Relaxed structures from a DFT study of these cases:
- rutile TiO2 with 2 Ba for Ti and 2 O vacancies in 8 formula units; lowest arrangement found, stress-free
- anatase TiO2 with 2 Ba for Ti and 2 O vacancies in 8 formula units; lowest arrangement found, stress-free
- brookite TiO2 with 2 Ba for Ti and 2 O vacancies in 8 formula units; lowest arrangement found, stress-free

They can include metastable forms, forms that only their symmetry keeps from distorting, and reference structures, such as a clean host or a free molecule. Many lattices were held, and may come from another functional. Learned potentials proposed many of the starting structures, and made any amorphous part.

A crystal, started in the rutile structure (BaTi3O7), relaxed in PBEsol with the lattice free:
{"group": "Ima2", "cell": {"a": 5.811, "b": 7.82, "c": 13.708}, "sites": [["Ba", "4b", 0.25, 0.1656, 0.7521], ["O", "4b", 0.25, 0.5045, 0.5192], ["O", "4b", 0.25, 0.5168, 0.7324], ["O", "4b", 0.25, 0.6667, 0.2541], ["O", "8c", 0.0184, 0.2261, 0.596], ["O", "8c", 0.0237, 0.2018, 0.4036], ["Ti", "4b", 0.25, 0.2212, 0.0035], ["Ti", "4b", 0.25, 0.6635, 0.6253], ["Ti", "4b", 0.25, 0.6641, 0.8421]]}

A crystal, started in the rutile structure (BaTi3O7), relaxed in r2SCAN+rVV10 with the lattice free:
{"group": "Ima2", "cell": {"a": 5.787, "b": 7.689, "c": 13.642}, "sites": [["Ba", "4b", 0.25, 0.156, 0.7552], ["O", "4b", 0.25, 0.5011, 0.728], ["O", "4b", 0.25, 0.5014, 0.5155], ["O", "4b", 0.25, 0.6828, 0.2568], ["O", "8c", 0.0161, 0.2206, 0.5965], ["O", "8c", 0.0263, 0.1857, 0.4033], ["Ti", "4b", 0.25, 0.2291, 0.0041], ["Ti", "4b", 0.25, 0.6397, 0.8433], ["Ti", "4b", 0.25, 0.6621, 0.6253]]}

A crystal, started in the rutile structure (2 Ba, 14 O and 6 Ti atoms), relaxed in r2SCAN+rVV10 with the lattice free:
22
Lattice="5.569 5.0572 0.0339 4.2667 -3.8889 -0.0302 -4.9142 -0.6322 -6.827" pbc="T T T"
O -2.367 -2.539 -6.699
Ba -0.636 -0.602 -6.686
Ba -4.414 -0.319 -6.725
O -2.463 1.455 -6.674
Ti 2.669 -1.299 -5.524
Ti 2.128 1.618 -5.478
O 1.238 -0.339 -4.83
O 3.633 0.565 -4.747
O -0.759 1.236 -4.648
O 1.541 3.022 -4.584
Ti -0.207 -0.074 -3.301
Ti 4.991 0.458 -3.293
O 6.261 1.691 -3.107
O 4.144 3.703 -3.133
O 3.414 -2.818 -2.091
O 1.155 -0.823 -2.129
O 3.717 1.182 -2.094
O 5.643 -0.74 -2.021
Ti 1.595 -2.494 -1.641
Ti 3.148 2.873 -1.649
O 8.075 0.168 -0.374
O 5.961 2.085 -0.24

A crystal, started in the rutile structure (BaTi3O7), relaxed in LDA with the lattice free:
{"group": "Ima2", "cell": {"a": 5.698, "b": 7.419, "c": 13.197}, "sites": [["Ba", "4b", 0.25, 0.1376, 0.7582], ["O", "4b", 0.25, 0.0011, 0.0128], ["O", "4b", 0.25, 0.0291, 0.2221], ["O", "4b", 0.25, 0.7141, 0.2626], ["O", "8c", 0.0114, 0.2068, 0.5958], ["O", "8c", 0.0431, 0.159, 0.3974], ["Ti", "4b", 0.25, 0.2375, 0.0052], ["Ti", "4b", 0.25, 0.5757, 0.8489], ["Ti", "4b", 0.25, 0.6672, 0.6315]]}

A crystal, started in the brookite structure (BaTi3O7), relaxed in PBEsol with the lattice free:
{"group": "Pc", "cell": {"a": 5.786, "b": 9.963, "c": 5.65, "beta": 95.5}, "sites": [["Ba", "2a", 0.3295, 0.152, 0.0663], ["O", "2a", 0.0108, 0.0192, 0.7719], ["O", "2a", 0.043, 0.2395, 0.3525], ["O", "2a", 0.3595, 0.3396, 0.7053], ["O", "2a", 0.5815, 0.062, 0.4297], ["O", "2a", 0.5918, 0.4287, 0.1152], ["O", "2a", 0.8124, 0.2779, 0.6848], ["O", "2a", 0.9879, 0.4832, 0.8632], ["Ti", "2a", 0.0674, 0.3779, 0.5662], ["Ti", "2a", 0.6437, 0.4197, 0.8006], ["Ti", "2a", 0.872, 0.1002, 0.4992]]}

A crystal, started in the brookite structure (BaTi3O7), loosely relaxed in r2SCAN+rVV10 with the lattice free:
{"group": "Pc", "cell": {"a": 5.74, "b": 10.072, "c": 5.603, "beta": 94.75}, "sites": [["Ba", "2a", 0.333, 0.1524, 0.0573], ["O", "2a", 0.0056, 0.0185, 0.7722], ["O", "2a", 0.0394, 0.2398, 0.3472], ["O", "2a", 0.3641, 0.3397, 0.6972], ["O", "2a", 0.5751, 0.068, 0.4393], ["O", "2a", 0.5883, 0.4279, 0.1194], ["O", "2a", 0.8195, 0.2777, 0.6957], ["O", "2a", 0.9885, 0.4855, 0.8592], ["Ti", "2a", 0.0706, 0.3767, 0.5616], ["Ti", "2a", 0.6461, 0.42, 0.8049], ["Ti", "2a", 0.8694, 0.1016, 0.5007]]}

A crystal, started in the brookite structure (BaTi3O7), loosely relaxed in LDA with the lattice free:
{"group": "Pc", "cell": {"a": 5.694, "b": 9.902, "c": 5.568, "beta": 95.17}, "sites": [["Ba", "2a", 0.3288, 0.1514, 0.0611], ["O", "2a", 0.01, 0.0176, 0.7703], ["O", "2a", 0.0387, 0.2408, 0.346], ["O", "2a", 0.3633, 0.3373, 0.7024], ["O", "2a", 0.5755, 0.0637, 0.4329], ["O", "2a", 0.5899, 0.428, 0.1206], ["O", "2a", 0.8174, 0.2758, 0.6905], ["O", "2a", 0.9888, 0.4826, 0.8618], ["Ti", "2a", 0.0703, 0.3771, 0.5647], ["Ti", "2a", 0.6469, 0.4192, 0.8055], ["Ti", "2a", 0.8699, 0.1012, 0.4989]]}
